Relaxed surfaces of AlGeFe6 (P-6m2)

Miller indices refer to the conventional cell with roughly a = 5.2 Å, c = 4.2 Å. A slab's termination, or an adsorbate's site, needn't be the most stable one. Unless it was free, the lattice is the bulk crystal's, which may come from another functional.

A (10-10) slab (3 Al, 18 Fe and 3 Ge atoms, net moment 45.8 μB), relaxed in r2SCAN with the first 8 atoms held:
24
Lattice="4.2252 0 0 0 5.1666 0 0 0 26.0718" pbc="T T F"
Ge 2.113 2.583 11.544
Fe 2.113 0 11.603
Fe 0 1.243 12.318
Fe 0 3.924 12.318
Fe 2.113 1.241 13.752
Fe 2.113 3.926 13.752
Fe 0 0 14.471
Al 0 2.583 14.527
Ge 2.113 0 7.069
Fe 2.113 2.583 7.31
Fe 0 1.301 7.787
Fe 0 3.866 7.787
Fe 2.113 1.314 9.332
Fe 2.113 3.853 9.332
Fe 0 2.583 9.924
Al 0 0 10.04
Ge 2.113 0 16.015
Fe 2.113 2.583 16.103
Fe 0 1.317 16.796
Fe 0 3.849 16.796
Fe 2.113 1.31 18.253
Fe 2.113 3.857 18.253
Fe 0 2.583 18.829
Al 0 0 19.1

A (0001) slab (3 Al, 18 Fe and 3 Ge atoms, net moment 46.7 μB), relaxed in r2SCAN with the first 8 atoms held:
24
Lattice="5.1666 0 0 -2.5833 4.4744 0 0 0 24.703" pbc="T T F"
Al 0 0 11.295
Fe 2.583 0.057 11.295
Fe 1.341 2.209 11.295
Fe 3.826 2.209 11.295
Fe 1.343 0.775 13.408
Fe 3.824 0.775 13.408
Fe 2.583 2.924 13.408
Ge 0 2.983 13.408
Al 0 0 6.813
Fe 2.583 0.001 7.12
Fe 1.293 2.237 7.12
Fe 3.874 2.237 7.12
Fe 1.338 0.772 9.153
Fe 3.829 0.772 9.153
Fe 2.583 2.929 9.153
Ge 0 2.983 9.236
Al 0 0 15.488
Fe 2.583 0.06 15.543
Fe 1.343 2.207 15.543
Fe 3.823 2.207 15.543
Fe 1.29 0.745 17.591
Fe 3.877 0.745 17.591
Fe 2.583 2.985 17.591
Ge 0 2.983 17.87

A (11-20) slab (4 Al, 24 Fe and 4 Ge atoms, net moment 62.3 μB), relaxed in r2SCAN:
32
Lattice="4.2252 0 0 0 8.9488 0 0 0 24.3751" pbc="T T F"
Fe 0 2.3 7.088
Fe 2.113 3.622 7.477
Al 0 8.912 8.166
Fe 2.113 1.415 8.309
Ge 2.113 5.943 8.313
Fe 0 4.521 8.435
Fe 2.113 8.141 9.44
Fe 0 2.336 9.46
Fe 0 6.805 9.692
Fe 2.113 3.672 9.857
Fe 0 8.922 10.781
Ge 2.113 1.448 10.876
Fe 2.113 6.013 10.9
Al 0 4.545 10.993
Fe 2.113 8.147 11.972
Fe 0 2.306 12.107
Fe 0 6.781 12.268
Fe 2.113 3.672 12.404
Al 0 0.071 13.382
Fe 2.113 1.538 13.476
Ge 2.113 5.922 13.499
Fe 0 4.447 13.594
Fe 2.113 8.147 14.518
Fe 0 2.331 14.683
Fe 2.113 3.667 14.935
Fe 0 6.81 14.915
Fe 0 0.047 15.94
Ge 2.113 1.468 16.063
Fe 2.113 5.889 16.066
Al 0 4.438 16.209
Fe 2.113 8.097 16.898
Fe 0 6.775 17.287

A (21-30) slab (7 Al, 42 Fe and 7 Ge atoms, net moment 108.6 μB), relaxed in r2SCAN with the first 24 atoms held:
56
Lattice="4.2252 0 0 0 13.6695 0 0 0 26.9964" pbc="T T F"
Ge 2.113 1.953 11.242
Fe 2.113 8.749 11.198
Fe 0 0.433 11.535
Fe 0 7.342 11.471
Fe 2.113 4.374 12.144
Fe 2.113 11.286 12.077
Fe 0 2.966 12.412
Al 0 9.764 12.37
Ge 2.113 6.835 12.933
Fe 2.113 13.631 12.889
Fe 0 5.315 13.226
Fe 0 12.223 13.162
Fe 2.113 2.499 13.768
Fe 2.113 9.256 13.835
Al 0 0.976 14.061
Fe 0 7.848 14.104
Fe 2.113 4.843 14.58
Ge 2.113 11.717 14.625
Fe 0 3.436 14.853
Fe 0 10.197 14.917
Fe 2.113 0.469 15.526
Fe 2.113 7.381 15.459
Al 0 5.858 15.752
Fe 0 12.73 15.795
Fe 2.113 3.542 7.106
Fe 0 2.232 7.577
Ge 2.113 5.998 7.8
Fe 0 4.563 8.151
Fe 2.113 1.516 8.716
Al 0 0.043 8.911
Fe 2.113 8.301 8.87
Fe 0 6.955 9.018
Fe 2.113 3.88 9.452
Ge 2.113 10.737 9.517
Fe 0 2.542 9.907
Fe 0 9.308 9.855
Fe 2.113 6.394 10.358
Fe 2.113 13.121 10.36
Fe 0 11.778 10.628
Al 0 4.929 10.677
Ge 2.113 2.875 16.316
Fe 2.113 9.665 16.353
Fe 0 1.442 16.688
Fe 0 8.327 16.651
Fe 2.113 5.243 17.049
Fe 2.113 12.148 17.113
Al 0 10.701 17.527
Fe 0 3.949 17.592
Fe 2.113 0.821 17.97
Ge 2.113 7.704 18.029
Fe 0 13.155 18.125
Fe 0 6.315 18.298
Fe 2.113 3.217 18.852
Al 0 1.785 19.261
Fe 2.113 5.543 19.38
Fe 0 4.274 19.933
